Relaxed structures from a DFT study of P on S's site beside a vacancy of S across the layer in free-standing monolayer 2H-MoS2

They can include metastable forms and reference structures, such as a clean host or a free molecule. Learned potentials proposed many of the starting structures, and made any amorphous part.

A slab (Mo36PS70, charge +2, net moment 1 μB), relaxed in r2SCAN+rVV10:
107
Lattice="19.0338 0 0 -9.5169 16.4837 0 0 0 19" pbc="T T F"
S 6.347 1.823 7.92
S 9.517 1.823 7.912
S 12.686 1.824 7.922
S 4.756 4.578 7.923
S 7.93 4.575 7.899
S 11.102 4.575 7.9
S 14.276 4.577 7.926
S -3.168 7.332 7.921
S 3.166 7.332 7.92
S 6.341 7.328 7.898
S 9.516 7.326 7.893
S 12.692 7.327 7.899
S -4.753 10.077 7.912
S -1.582 10.067 7.929
S 1.581 10.067 7.929
S 4.751 10.077 7.912
S 7.927 10.075 7.899
S 11.105 10.075 7.899
S -6.338 12.822 7.92
S -3.176 12.827 7.929
S 0 12.821 7.932
S 3.175 12.828 7.93
S 6.336 12.822 7.922
S 9.516 12.823 7.925
S -1.594 15.567 7.929
S 1.594 15.567 7.93
S 3.146 1.829 7.965
S 15.885 1.829 7.967
S -1.573 4.558 7.966
S 1.571 4.558 7.965
S -0.001 7.287 7.96
S -7.943 15.59 7.966
S -4.793 15.587 7.96
S 4.792 15.587 7.962
S 7.94 15.59 7.967
Mo 9.516 5.495 9.449
Mo 7.931 8.241 9.449
Mo 11.101 8.241 9.45
Mo 3.14 0.018 9.536
Mo 6.343 0.006 9.488
Mo 9.516 0 9.478
Mo 12.689 0.006 9.491
Mo 15.892 0.018 9.539
Mo 4.782 2.745 9.483
Mo 7.935 2.75 9.463
Mo 11.097 2.75 9.465
Mo 14.25 2.745 9.486
Mo -3.184 5.517 9.485
Mo -0.001 5.458 9.537
Mo 3.182 5.517 9.483
Mo 6.353 5.499 9.457
Mo 12.679 5.5 9.459
Mo -1.592 8.238 9.489
Mo 1.591 8.238 9.488
Mo 4.763 8.245 9.463
Mo 14.269 8.245 9.464
Mo -3.173 10.989 9.477
Mo -0.001 10.986 9.484
Mo 3.171 10.989 9.477
Mo 6.344 10.983 9.464
Mo 9.516 10.978 9.458
Mo 12.689 10.983 9.464
Mo -7.917 13.716 9.484
Mo -4.765 13.733 9.489
Mo -1.589 13.738 9.484
Mo 1.588 13.738 9.485
Mo 4.764 13.733 9.491
Mo 7.916 13.716 9.485
Mo 1.7 2.813 9.57
Mo 17.333 2.813 9.572
Mo 9.516 16.351 9.572
P 0 1.831 10.71
S 6.37 1.84 11.037
S 9.516 1.838 11.023
S 12.662 1.84 11.039
S 4.787 4.595 11.024
S 7.938 4.587 11.011
S 11.093 4.587 11.013
S 14.245 4.596 11.027
S -3.194 7.345 11.038
S 3.192 7.344 11.037
S 6.355 7.329 11.011
S 9.516 7.326 11.002
S 12.677 7.33 11.012
S -4.765 10.07 11.022
S -1.59 10.074 11.037
S 1.589 10.074 11.037
S 4.764 10.069 11.022
S 7.933 10.061 11.012
S 11.1 10.061 11.012
S -6.339 12.793 11.037
S -3.174 12.817 11.037
S -0.001 12.82 11.037
S 3.172 12.816 11.038
S 6.338 12.793 11.039
S 9.516 12.787 11.026
S -4.757 15.567 11.05
S -1.585 15.57 11.037
S 1.582 15.57 11.038
S 3.236 1.864 11.104
S 15.797 1.864 11.107
S -1.647 4.618 11.106
S 1.646 4.618 11.104
S -0.001 7.328 11.05
S -7.927 15.495 11.105
S 7.927 15.495 11.107
S 4.756 15.567 11.052

A slab (Mo36PS70, charge +2, net moment 3 μB), relaxed in r2SCAN+rVV10:
107
Lattice="19.0338 0 0 -9.5169 16.4837 0 0 0 19" pbc="T T F"
S 3.147 1.814 7.93
S 6.347 1.82 7.89
S 9.519 1.827 7.888
S 12.697 1.832 7.916
S -1.578 4.574 7.949
S 1.558 4.563 7.931
S 4.752 4.576 7.891
S 7.932 4.575 7.876
S 11.105 4.574 7.887
S 14.281 4.577 7.926
S -3.173 7.334 7.904
S -0.002 7.304 7.932
S 3.166 7.333 7.891
S 6.341 7.327 7.875
S 9.515 7.325 7.874
S 12.69 7.324 7.885
S -4.753 10.077 7.887
S -1.58 10.071 7.898
S 1.585 10.071 7.898
S 4.755 10.077 7.887
S 7.929 10.076 7.886
S 11.102 10.072 7.884
S -6.336 12.816 7.902
S -3.172 12.824 7.898
S 0.003 12.823 7.899
S 3.18 12.827 7.904
S 6.348 12.826 7.914
S 9.517 12.826 7.923
S -7.93 15.576 7.945
S -4.778 15.577 7.93
S -1.587 15.568 7.899
S 1.595 15.57 7.905
S 4.775 15.578 7.941
S 15.903 1.841 7.996
S 7.961 15.599 7.993
Mo 4.774 2.743 9.447
Mo 7.93 2.745 9.439
Mo 3.174 5.51 9.448
Mo 6.35 5.495 9.43
Mo 9.512 5.498 9.432
Mo 4.759 8.245 9.439
Mo 7.928 8.235 9.431
Mo 11.102 8.239 9.435
Mo 14.266 8.254 9.446
Mo -3.166 10.99 9.45
Mo 6.343 10.979 9.45
Mo 9.516 10.978 9.449
Mo 12.692 10.975 9.445
Mo 3.159 0.001 9.51
Mo 6.351 0.002 9.459
Mo 9.515 0.004 9.452
Mo 12.683 0.003 9.475
Mo 11.095 2.748 9.452
Mo 14.253 2.748 9.497
Mo 1.667 2.792 9.503
Mo -3.185 5.532 9.483
Mo -0.004 5.483 9.512
Mo 12.677 5.498 9.451
Mo -1.593 8.248 9.465
Mo 1.594 8.244 9.46
Mo 0.001 10.993 9.454
Mo 3.172 10.985 9.451
Mo -7.904 13.704 9.48
Mo -4.755 13.73 9.464
Mo -1.585 13.734 9.454
Mo 1.59 13.736 9.457
Mo 4.759 13.731 9.474
Mo 7.919 13.716 9.493
Mo 6.334 16.476 9.532
Mo 17.319 2.898 9.629
Mo 9.584 16.304 9.621
P -0.022 1.821 10.707
S 6.359 1.838 11.007
S 9.507 1.836 11.004
S 12.65 1.837 11.032
S 4.775 4.588 10.992
S 7.931 4.584 10.988
S 11.086 4.586 11
S 14.242 4.606 11.028
S 0.005 7.348 11.027
S 3.188 7.335 11.007
S 6.349 7.322 10.988
S 9.511 7.324 10.987
S 12.677 7.335 10.999
S -3.194 7.368 11.022
S -4.759 10.075 11.003
S -1.585 10.084 11.013
S 1.589 10.077 11.01
S 4.758 10.064 11.003
S 7.93 10.055 10.998
S 11.104 10.057 10.998
S -6.319 12.781 11.02
S -3.164 12.815 11.012
S 0 12.821 11.01
S 3.166 12.811 11.015
S 6.331 12.783 11.029
S 9.523 12.779 11.026
S 4.727 15.549 11.046
S -4.739 15.561 11.026
S -1.581 15.568 11.01
S 1.574 15.565 11.016
S 15.776 1.821 11.11
S 3.215 1.862 11.055
S 1.634 4.598 11.056
S -1.64 4.692 11.126
S -7.864 15.465 11.119
S 7.885 15.499 11.106

A slab (Mo36PS70, charge +1), relaxed in r2SCAN+rVV10:
107
Lattice="19.0338 0 0 -9.5169 16.4837 0 0 0 19" pbc="T T F"
S 6.348 1.823 7.92
S 9.516 1.823 7.912
S 12.685 1.824 7.919
S 4.758 4.578 7.924
S 7.931 4.575 7.899
S 11.102 4.575 7.899
S 14.275 4.578 7.924
S -3.168 7.332 7.919
S 3.168 7.332 7.919
S 6.342 7.328 7.899
S 9.517 7.325 7.893
S 12.691 7.328 7.899
S -4.752 10.076 7.912
S -1.582 10.066 7.928
S 1.581 10.066 7.928
S 4.751 10.076 7.911
S 7.927 10.073 7.899
S 11.106 10.074 7.899
S -6.337 12.82 7.92
S -3.176 12.827 7.928
S -0.001 12.82 7.93
S 3.175 12.826 7.928
S 6.336 12.82 7.919
S 9.517 12.82 7.924
S -1.594 15.566 7.928
S 1.593 15.566 7.928
S 3.151 1.829 7.964
S 15.883 1.829 7.963
S -1.574 4.56 7.963
S 1.574 4.56 7.964
S 0 7.287 7.961
S -7.94 15.586 7.964
S -4.791 15.586 7.961
S 4.791 15.586 7.96
S 7.94 15.586 7.963
Mo 3.141 0.017 9.538
Mo 6.345 0.006 9.491
Mo 9.517 -0.001 9.478
Mo 12.688 0.006 9.49
Mo 15.892 0.017 9.537
Mo 4.784 2.745 9.486
Mo 7.936 2.748 9.466
Mo 11.097 2.748 9.466
Mo 14.25 2.745 9.485
Mo -3.184 5.517 9.486
Mo 0 5.458 9.537
Mo 3.183 5.517 9.486
Mo 6.355 5.5 9.46
Mo 9.517 5.495 9.452
Mo 12.678 5.5 9.46
Mo -1.592 8.238 9.49
Mo 1.592 8.238 9.49
Mo 4.762 8.245 9.466
Mo 7.931 8.241 9.452
Mo 11.102 8.241 9.452
Mo 14.271 8.244 9.466
Mo -3.172 10.988 9.479
Mo 0 10.986 9.485
Mo 3.172 10.988 9.478
Mo 6.343 10.983 9.466
Mo 9.516 10.976 9.46
Mo 12.69 10.983 9.466
Mo -7.917 13.714 9.486
Mo -4.764 13.732 9.491
Mo -1.589 13.737 9.485
Mo 1.588 13.737 9.485
Mo 4.763 13.732 9.49
Mo 7.916 13.714 9.486
Mo 1.704 2.814 9.57
Mo 17.33 2.814 9.569
Mo 9.517 16.346 9.571
P 0 1.831 10.7
S 6.372 1.839 11.042
S 9.517 1.837 11.026
S 12.662 1.838 11.041
S 4.788 4.595 11.028
S 7.94 4.586 11.016
S 11.093 4.586 11.016
S 14.246 4.595 11.027
S -3.193 7.344 11.041
S 3.192 7.345 11.042
S 6.356 7.33 11.016
S 9.517 7.325 11.007
S 12.677 7.329 11.016
S -4.764 10.069 11.026
S -1.589 10.074 11.041
S 1.589 10.074 11.041
S 4.763 10.07 11.026
S 7.932 10.061 11.016
S 11.101 10.06 11.016
S -6.338 12.792 11.042
S -3.172 12.816 11.041
S 0 12.82 11.04
S 3.172 12.816 11.041
S 6.337 12.792 11.041
S 9.516 12.786 11.028
S -1.583 15.569 11.041
S 1.583 15.569 11.041
S 3.237 1.863 11.107
S 15.796 1.863 11.105
S -1.647 4.618 11.106
S 1.646 4.618 11.106
S 0 7.328 11.053
S -7.926 15.494 11.107
S 7.925 15.494 11.106
S -4.756 15.565 11.053
S 4.755 15.566 11.052

A slab (Mo36PS70, charge +1, net moment 2 μB), relaxed in r2SCAN+rVV10:
107
Lattice="19.0338 0 0 -9.5169 16.4837 0 0 0 19" pbc="T T F"
S 3.147 1.813 7.938
S 6.349 1.82 7.897
S 9.518 1.826 7.896
S 12.693 1.831 7.92
S 1.558 4.565 7.937
S 4.754 4.576 7.899
S 7.932 4.575 7.881
S 11.105 4.575 7.892
S 14.28 4.577 7.93
S -3.172 7.338 7.91
S -0.002 7.305 7.937
S 3.165 7.335 7.896
S 6.342 7.328 7.881
S 9.515 7.325 7.881
S 12.689 7.326 7.891
S -4.752 10.076 7.894
S -1.581 10.072 7.906
S 1.584 10.072 7.905
S 4.755 10.076 7.895
S 7.929 10.076 7.892
S 11.104 10.073 7.891
S -6.333 12.814 7.91
S -3.17 12.824 7.907
S 0.002 12.822 7.907
S 3.177 12.826 7.91
S 6.347 12.823 7.92
S 9.519 12.825 7.929
S -4.777 15.576 7.938
S -1.588 15.566 7.905
S 1.593 15.569 7.91
S 4.776 15.577 7.95
S 15.899 1.843 7.994
S -1.579 4.577 7.953
S -7.927 15.574 7.953
S 7.96 15.594 7.994
Mo 7.931 2.749 9.447
Mo 6.348 5.496 9.437
Mo 9.514 5.494 9.439
Mo 4.761 8.241 9.446
Mo 7.929 8.239 9.439
Mo 11.099 8.239 9.442
Mo 3.161 0.003 9.517
Mo 6.35 0.002 9.468
Mo 9.517 -0.001 9.459
Mo 12.681 0.006 9.48
Mo 4.776 2.74 9.454
Mo 11.092 2.749 9.457
Mo 14.254 2.744 9.498
Mo 1.665 2.793 9.51
Mo -3.189 5.535 9.487
Mo -0.002 5.482 9.517
Mo 3.176 5.513 9.454
Mo 12.679 5.502 9.457
Mo 1.591 8.245 9.467
Mo -4.765 8.251 9.453
Mo -1.591 8.251 9.473
Mo -6.339 10.978 9.453
Mo -3.17 10.99 9.459
Mo 0.002 10.99 9.463
Mo 3.172 10.989 9.459
Mo 6.341 10.978 9.457
Mo 9.519 10.975 9.456
Mo -7.904 13.7 9.486
Mo -4.752 13.727 9.473
Mo -1.584 13.737 9.463
Mo 1.586 13.736 9.465
Mo 4.76 13.726 9.48
Mo 7.918 13.719 9.498
Mo 6.339 16.48 9.534
Mo 17.327 2.887 9.62
Mo 9.579 16.308 9.62
P -0.016 1.821 10.711
S 6.36 1.839 11.016
S 9.507 1.836 11.01
S 12.651 1.837 11.036
S 4.775 4.588 10.999
S 7.931 4.584 10.997
S 11.087 4.586 11.006
S 14.244 4.604 11.031
S 0.005 7.346 11.033
S 3.187 7.335 11.016
S 6.35 7.323 10.996
S 9.512 7.323 10.995
S 12.676 7.335 11.007
S -3.194 7.368 11.029
S -4.758 10.073 11.013
S -1.585 10.084 11.022
S 1.59 10.077 11.02
S 4.758 10.062 11.01
S 7.93 10.056 11.006
S 11.104 10.057 11.006
S -6.318 12.78 11.029
S -3.162 12.815 11.022
S 0.001 12.82 11.019
S 3.165 12.811 11.024
S 6.331 12.784 11.035
S 9.523 12.779 11.031
S -4.738 15.562 11.034
S -1.581 15.568 11.02
S 1.575 15.565 11.025
S 4.731 15.551 11.046
S 15.78 1.827 11.108
S 3.216 1.863 11.064
S 1.636 4.601 11.064
S -1.641 4.683 11.119
S -7.867 15.466 11.119
S 7.887 15.499 11.108

A slab (Mo36PS70, net moment 1 μB), relaxed in r2SCAN+rVV10:
107
Lattice="19.0338 0 0 -9.5169 16.4837 0 0 0 19" pbc="T T F"
S 6.33 1.825 7.925
S 9.517 1.825 7.915
S 12.704 1.825 7.924
S 4.744 4.57 7.925
S 7.926 4.572 7.905
S 11.107 4.573 7.904
S 14.29 4.57 7.925
S -3.16 7.316 7.925
S 3.159 7.316 7.925
S 6.337 7.324 7.905
S 9.517 7.325 7.898
S 12.696 7.325 7.905
S -4.753 10.076 7.916
S -1.582 10.064 7.93
S 1.582 10.064 7.93
S 4.753 10.076 7.915
S 7.928 10.079 7.905
S 11.106 10.079 7.905
S -6.346 12.836 7.925
S -3.178 12.827 7.93
S 0 12.82 7.931
S 3.177 12.827 7.93
S 6.346 12.836 7.924
S 9.517 12.836 7.925
S -1.595 15.568 7.93
S 1.595 15.568 7.929
S 3.11 1.823 7.975
S 15.924 1.823 7.975
S -1.549 4.528 7.975
S 1.548 4.527 7.976
S 0 7.286 7.959
S -7.956 15.625 7.975
S -4.792 15.587 7.959
S 4.792 15.587 7.958
S 7.956 15.625 7.975
Mo 3.144 0.015 9.54
Mo 6.34 0.004 9.491
Mo 9.517 -0.001 9.479
Mo 12.694 0.004 9.49
Mo 15.889 0.015 9.539
Mo 4.757 2.745 9.49
Mo 7.929 2.746 9.468
Mo 11.105 2.746 9.468
Mo 14.277 2.745 9.489
Mo -3.17 5.493 9.49
Mo 0 5.462 9.539
Mo 3.17 5.493 9.49
Mo 6.345 5.494 9.463
Mo 9.517 5.493 9.455
Mo 12.689 5.494 9.463
Mo -4.757 8.24 9.468
Mo -1.588 8.234 9.491
Mo 1.587 8.235 9.491
Mo 4.757 8.24 9.468
Mo 7.93 8.242 9.455
Mo 11.104 8.242 9.455
Mo -6.345 10.99 9.469
Mo -3.172 10.988 9.479
Mo 0 10.986 9.485
Mo 3.172 10.988 9.479
Mo 6.345 10.99 9.468
Mo 9.517 10.988 9.463
Mo -7.93 13.738 9.49
Mo -4.765 13.738 9.491
Mo -1.588 13.737 9.485
Mo 1.588 13.737 9.485
Mo 4.765 13.738 9.49
Mo 7.93 13.738 9.49
Mo 1.607 2.758 9.578
Mo 17.427 2.758 9.578
Mo 9.517 16.459 9.578
P 0 1.831 11.007
S 6.354 1.838 11.04
S 9.517 1.836 11.025
S 12.68 1.838 11.039
S 4.772 4.586 11.031
S 7.935 4.583 11.016
S 11.099 4.583 11.016
S 14.262 4.586 11.031
S -3.184 7.329 11.039
S 3.183 7.33 11.04
S 6.351 7.327 11.016
S 9.517 7.325 11.009
S 12.683 7.326 11.016
S -4.763 10.07 11.026
S -1.589 10.073 11.04
S 1.589 10.073 11.04
S 4.763 10.07 11.026
S 7.932 10.067 11.016
S 11.101 10.067 11.016
S -6.346 12.808 11.04
S -3.173 12.817 11.04
S 0 12.82 11.039
S 3.173 12.817 11.039
S 6.346 12.808 11.039
S 9.517 12.804 11.031
S -1.584 15.57 11.04
S 1.584 15.57 11.039
S 3.194 1.857 11.102
S 15.84 1.857 11.101
S -1.62 4.583 11.101
S 1.62 4.584 11.102
S 0 7.329 11.057
S -7.943 15.535 11.102
S 7.942 15.535 11.101
S -4.755 15.565 11.057
S 4.755 15.565 11.056

A slab (Mo36PS70, net moment 3 μB), relaxed in r2SCAN+rVV10:
107
Lattice="19.0338 0 0 -9.5169 16.4837 0 0 0 19" pbc="T T F"
S 3.115 1.808 7.942
S 6.335 1.821 7.902
S 9.517 1.828 7.9
S 12.705 1.831 7.921
S 1.539 4.537 7.942
S 4.742 4.568 7.9
S 7.927 4.573 7.889
S 11.108 4.574 7.898
S 14.29 4.573 7.928
S -3.166 7.326 7.914
S -0.001 7.305 7.932
S 3.159 7.321 7.902
S 6.339 7.324 7.889
S 9.516 7.325 7.889
S 12.693 7.324 7.898
S -4.753 10.076 7.9
S -1.582 10.071 7.908
S 1.585 10.071 7.907
S 4.756 10.075 7.899
S 7.93 10.079 7.898
S 11.103 10.077 7.898
S -6.34 12.825 7.914
S -3.171 12.824 7.909
S 0.002 12.821 7.907
S 3.178 12.825 7.91
S 6.353 12.834 7.92
S 9.52 12.836 7.927
S -4.775 15.576 7.933
S -1.588 15.567 7.907
S 1.593 15.569 7.91
S 4.777 15.578 7.941
S 15.927 1.84 7.995
S -1.559 4.559 7.951
S -7.932 15.601 7.95
S 7.973 15.622 7.996
Mo 6.339 5.491 9.443
Mo 9.513 5.493 9.445
Mo 7.928 8.239 9.445
Mo 11.101 8.24 9.449
Mo 3.164 0.001 9.514
Mo 6.346 0 9.468
Mo 9.517 0 9.46
Mo 12.687 0.003 9.477
Mo 15.861 -0.001 9.524
Mo 1.579 2.741 9.511
Mo 4.752 2.738 9.457
Mo 7.925 2.746 9.451
Mo 11.099 2.747 9.46
Mo 14.276 2.745 9.495
Mo -3.176 5.515 9.487
Mo -0.003 5.484 9.513
Mo 3.162 5.491 9.457
Mo 12.687 5.496 9.46
Mo -4.76 8.247 9.457
Mo -1.587 8.247 9.473
Mo 1.587 8.242 9.467
Mo 4.755 8.236 9.45
Mo -6.34 10.984 9.457
Mo -3.169 10.99 9.461
Mo 0.002 10.99 9.463
Mo 3.173 10.988 9.46
Mo 6.343 10.985 9.459
Mo 9.518 10.986 9.459
Mo -7.915 13.722 9.486
Mo -4.753 13.732 9.473
Mo -1.584 13.737 9.464
Mo 1.587 13.736 9.464
Mo 4.76 13.732 9.477
Mo 7.931 13.738 9.494
Mo -1.623 2.849 9.609
Mo -9.443 16.404 9.608
P -0.013 1.824 10.988
S 6.344 1.837 11.016
S 9.508 1.835 11.011
S 12.669 1.835 11.032
S 4.759 4.578 11.003
S 7.925 4.581 11.001
S 11.093 4.582 11.009
S 14.26 4.594 11.032
S 0.005 7.344 11.035
S 3.177 7.321 11.015
S 6.344 7.32 11
S 9.512 7.323 11
S 12.682 7.331 11.01
S -3.184 7.353 11.028
S -4.758 10.073 11.015
S -1.584 10.081 11.022
S 1.59 10.076 11.019
S 4.758 10.064 11.01
S 7.929 10.062 11.008
S 11.103 10.064 11.01
S -6.327 12.796 11.027
S -3.164 12.817 11.022
S 0.002 12.821 11.019
S 3.168 12.813 11.022
S 6.339 12.801 11.031
S 9.523 12.8 11.031
S -4.739 15.562 11.036
S -1.581 15.568 11.02
S 1.578 15.566 11.023
S 4.737 15.555 11.042
S 15.82 1.826 11.096
S 3.174 1.855 11.057
S 1.607 4.567 11.057
S -1.618 4.653 11.111
S -7.883 15.502 11.111
S 7.908 15.536 11.095

A slab (Mo36PS70, charge +1), relaxed in HSE06:
107
Lattice="18.902 0 0 -9.451 16.3696 0 0 0 19" pbc="T T F"
S 6.305 1.811 7.928
S 9.451 1.811 7.921
S 12.597 1.811 7.928
S 4.727 4.547 7.933
S 7.877 4.543 7.909
S 11.025 4.543 7.909
S 14.176 4.547 7.932
S -3.146 7.283 7.928
S 3.146 7.283 7.928
S 6.298 7.278 7.909
S 9.451 7.275 7.903
S 12.604 7.278 7.909
S -4.719 10.007 7.921
S -1.571 9.997 7.937
S 1.571 9.997 7.937
S 4.719 10.007 7.921
S 7.872 10.004 7.909
S 11.03 10.004 7.909
S -6.292 12.732 7.928
S -3.154 12.739 7.938
S 0 12.732 7.94
S 3.154 12.739 7.938
S 6.292 12.732 7.928
S 9.451 12.731 7.933
S -1.583 15.459 7.938
S 1.583 15.459 7.938
S 3.132 1.818 7.969
S 15.77 1.818 7.969
S -1.566 4.531 7.969
S 1.566 4.531 7.969
S 0 7.236 7.969
S -7.884 15.476 7.969
S -4.759 15.48 7.97
S 4.759 15.48 7.97
S 7.885 15.476 7.969
Mo 3.116 0.019 9.536
Mo 6.3 0.006 9.491
Mo 9.451 -0.001 9.48
Mo 12.602 0.006 9.491
Mo 15.786 0.019 9.535
Mo 4.751 2.726 9.486
Mo 7.881 2.73 9.467
Mo 11.021 2.73 9.467
Mo 14.152 2.726 9.486
Mo 0 5.417 9.535
Mo -3.161 5.479 9.486
Mo 3.161 5.479 9.486
Mo 6.311 5.462 9.461
Mo 9.451 5.457 9.454
Mo 12.591 5.462 9.461
Mo -1.58 8.181 9.491
Mo 1.581 8.181 9.491
Mo 4.729 8.188 9.467
Mo 7.876 8.184 9.454
Mo 11.026 8.184 9.454
Mo 14.173 8.188 9.467
Mo -6.299 10.908 9.467
Mo -3.15 10.913 9.48
Mo 0 10.91 9.486
Mo 3.15 10.913 9.48
Mo 6.3 10.908 9.467
Mo 9.451 10.901 9.461
Mo -7.861 13.62 9.486
Mo -4.731 13.638 9.491
Mo -1.578 13.643 9.486
Mo 1.578 13.643 9.486
Mo 4.731 13.638 9.491
Mo 7.862 13.62 9.486
Mo 1.689 2.794 9.567
Mo 17.213 2.793 9.567
Mo 9.451 16.238 9.568
P 0 1.819 10.713
S 6.327 1.826 11.034
S 9.451 1.824 11.019
S 12.575 1.826 11.034
S 4.754 4.564 11.019
S 7.885 4.554 11.009
S 11.017 4.554 11.009
S 14.148 4.564 11.019
S -3.17 7.294 11.034
S 0 7.275 11.044
S 3.17 7.294 11.034
S 6.312 7.279 11.009
S 9.451 7.275 11
S 12.59 7.279 11.009
S -4.73 10.001 11.019
S -1.578 10.005 11.034
S 1.578 10.005 11.034
S 4.73 10.001 11.019
S 7.878 9.992 11.009
S 11.024 9.992 11.009
S -6.294 12.705 11.034
S -3.151 12.729 11.034
S 0 12.732 11.033
S 3.151 12.729 11.034
S 6.294 12.705 11.034
S 9.451 12.698 11.019
S -4.726 15.46 11.045
S -1.573 15.462 11.034
S 1.573 15.462 11.034
S 4.726 15.46 11.045
S 3.213 1.855 11.097
S 15.69 1.855 11.096
S -1.638 4.582 11.096
S 1.638 4.583 11.096
S -7.876 15.388 11.097
S 7.876 15.388 11.097

A slab (Mo36PS70, charge -1), relaxed in r2SCAN+rVV10:
107
Lattice="19.0338 0 0 -9.5169 16.4837 0 0 0 19" pbc="T T F"
S 9.517 7.326 7.847
S 3.082 1.819 7.911
S 6.319 1.826 7.867
S 9.517 1.826 7.86
S 12.715 1.826 7.869
S 15.951 1.819 7.912
S -1.531 4.507 7.911
S 1.53 4.506 7.911
S 4.736 4.565 7.864
S 7.924 4.572 7.852
S 11.11 4.572 7.853
S 14.298 4.565 7.865
S -3.155 7.307 7.868
S 0 7.29 7.892
S 3.155 7.307 7.867
S 6.335 7.323 7.852
S 12.699 7.323 7.853
S -4.755 10.076 7.86
S -1.583 10.065 7.871
S 1.583 10.065 7.871
S 4.754 10.076 7.86
S 7.928 10.083 7.853
S 11.105 10.083 7.853
S -6.353 12.845 7.868
S -3.178 12.827 7.871
S 0 12.821 7.871
S 3.178 12.828 7.872
S 6.353 12.846 7.869
S 9.517 12.847 7.866
S -4.79 15.585 7.892
S -1.594 15.569 7.871
S 1.595 15.569 7.872
S 4.79 15.586 7.894
S -7.965 15.652 7.912
S 7.965 15.652 7.913
Mo 6.336 0.002 9.429
Mo 9.517 -0.001 9.421
Mo 12.698 0.002 9.431
Mo 4.736 2.745 9.428
Mo 7.923 2.744 9.412
Mo 11.11 2.744 9.413
Mo 14.297 2.745 9.43
Mo -3.159 5.477 9.429
Mo 3.159 5.476 9.428
Mo 6.337 5.49 9.407
Mo 9.517 5.492 9.402
Mo 12.697 5.49 9.408
Mo -4.752 8.237 9.412
Mo -1.584 8.233 9.429
Mo 1.584 8.233 9.429
Mo 4.752 8.237 9.412
Mo 7.929 8.243 9.402
Mo 11.105 8.243 9.403
Mo -6.345 10.997 9.412
Mo -3.172 10.989 9.42
Mo 0 10.987 9.425
Mo 3.172 10.989 9.421
Mo 6.345 10.997 9.413
Mo 9.517 10.998 9.409
Mo -4.765 13.742 9.43
Mo -1.588 13.737 9.425
Mo 1.588 13.737 9.426
Mo 4.765 13.743 9.431
Mo -7.94 13.757 9.429
Mo 7.94 13.757 9.43
Mo 3.146 0.015 9.47
Mo 15.888 0.015 9.472
Mo 0 0.069 9.507
Mo -1.527 2.713 9.506
Mo 1.527 2.713 9.505
Mo 0 5.464 9.47
S 6.337 1.837 10.976
S 9.516 1.836 10.967
S 12.696 1.837 10.978
S 3.149 1.853 11.026
S 15.885 1.853 11.028
S -1.593 4.548 11.026
S 1.593 4.547 11.026
S 4.755 4.577 10.971
S 7.929 4.58 10.96
S 11.104 4.58 10.96
S 14.278 4.577 10.973
S -3.174 7.317 10.977
S 0 7.325 10.995
S 3.174 7.316 10.976
S 6.345 7.324 10.96
S 9.517 7.326 10.955
S 12.689 7.324 10.96
S -4.762 10.071 10.968
S -1.589 10.072 10.979
S 1.588 10.071 10.979
S 4.762 10.071 10.968
S 7.932 10.074 10.961
S 11.101 10.074 10.961
S -6.353 12.824 10.977
S -3.175 12.819 10.979
S 0 12.82 10.98
S 3.174 12.819 10.98
S 6.354 12.824 10.978
S 9.517 12.824 10.973
S -7.96 15.578 11.027
S -4.759 15.568 10.995
S -1.586 15.57 10.979
S 1.586 15.57 10.98
S 4.759 15.568 10.996
S 7.961 15.578 11.028
P 0 1.833 11.153

A slab (Mo36PS70, charge -1), relaxed in HSE06:
107
Lattice="18.902 0 0 -9.451 16.3696 0 0 0 19" pbc="T T F"
S 3.064 1.804 7.919
S 6.276 1.813 7.879
S 9.451 1.813 7.872
S 12.626 1.813 7.88
S 15.838 1.805 7.919
S -1.52 4.479 7.919
S 1.52 4.479 7.919
S 4.704 4.534 7.875
S 7.869 4.54 7.863
S 11.033 4.54 7.863
S 14.198 4.534 7.875
S 0 7.239 7.904
S -3.133 7.257 7.879
S 3.133 7.256 7.879
S 6.291 7.272 7.863
S 9.451 7.275 7.858
S 12.611 7.273 7.863
S -4.721 10.006 7.872
S -1.572 9.995 7.883
S 1.572 9.995 7.883
S 4.721 10.006 7.872
S 7.873 10.013 7.863
S 11.029 10.013 7.863
S -3.156 12.739 7.884
S 0 12.732 7.884
S 3.156 12.739 7.884
S -6.308 12.757 7.879
S 6.308 12.756 7.88
S 9.451 12.758 7.876
S -7.907 15.542 7.92
S -4.757 15.478 7.905
S -1.584 15.461 7.884
S 1.584 15.461 7.884
S 4.757 15.478 7.905
S 7.907 15.542 7.92
Mo 6.292 0.002 9.434
Mo 9.451 0 9.425
Mo 12.61 0.002 9.434
Mo 4.704 2.726 9.431
Mo 7.869 2.725 9.415
Mo 11.033 2.725 9.416
Mo 14.198 2.727 9.431
Mo -3.138 5.439 9.431
Mo 3.138 5.438 9.431
Mo 6.294 5.452 9.41
Mo 9.451 5.454 9.405
Mo 12.608 5.452 9.411
Mo -4.72 8.18 9.415
Mo -1.573 8.176 9.433
Mo 1.573 8.176 9.433
Mo 4.719 8.18 9.415
Mo 7.874 8.186 9.405
Mo 11.028 8.186 9.405
Mo -6.302 10.921 9.415
Mo -3.15 10.913 9.424
Mo 0 10.91 9.43
Mo 3.15 10.913 9.424
Mo 6.302 10.92 9.416
Mo 9.451 10.921 9.411
Mo -4.732 13.647 9.434
Mo -1.577 13.642 9.43
Mo 1.577 13.642 9.43
Mo 4.732 13.647 9.434
Mo -7.885 13.661 9.431
Mo 7.885 13.661 9.432
Mo 3.124 0.016 9.473
Mo 15.779 0.016 9.473
Mo 0 0.065 9.505
Mo -1.519 2.696 9.503
Mo 1.52 2.695 9.503
Mo 0 5.425 9.472
S 9.451 7.275 10.949
S 3.125 1.843 11.02
S 6.293 1.825 10.972
S 9.451 1.824 10.963
S 12.609 1.825 10.972
S 15.778 1.843 11.019
S -1.583 4.513 11.02
S 1.583 4.513 11.018
S 4.723 4.545 10.965
S 7.875 4.548 10.955
S 11.027 4.548 10.955
S 14.179 4.546 10.966
S -3.152 7.266 10.972
S 0 7.273 10.99
S 3.152 7.265 10.972
S 6.301 7.273 10.955
S 12.6 7.274 10.955
S -4.73 10.001 10.963
S -1.578 10.002 10.975
S 1.578 10.001 10.975
S 4.73 10.001 10.962
S 7.878 10.004 10.955
S 11.024 10.004 10.955
S -6.31 12.735 10.972
S -3.153 12.73 10.975
S 0 12.731 10.976
S 3.153 12.73 10.975
S 6.31 12.735 10.972
S 9.451 12.735 10.966
S -7.909 15.47 11.02
S -4.727 15.461 10.99
S -1.575 15.463 10.975
S 1.575 15.463 10.975
S 4.727 15.461 10.991
S 7.909 15.47 11.02
P 0.001 1.819 11.142
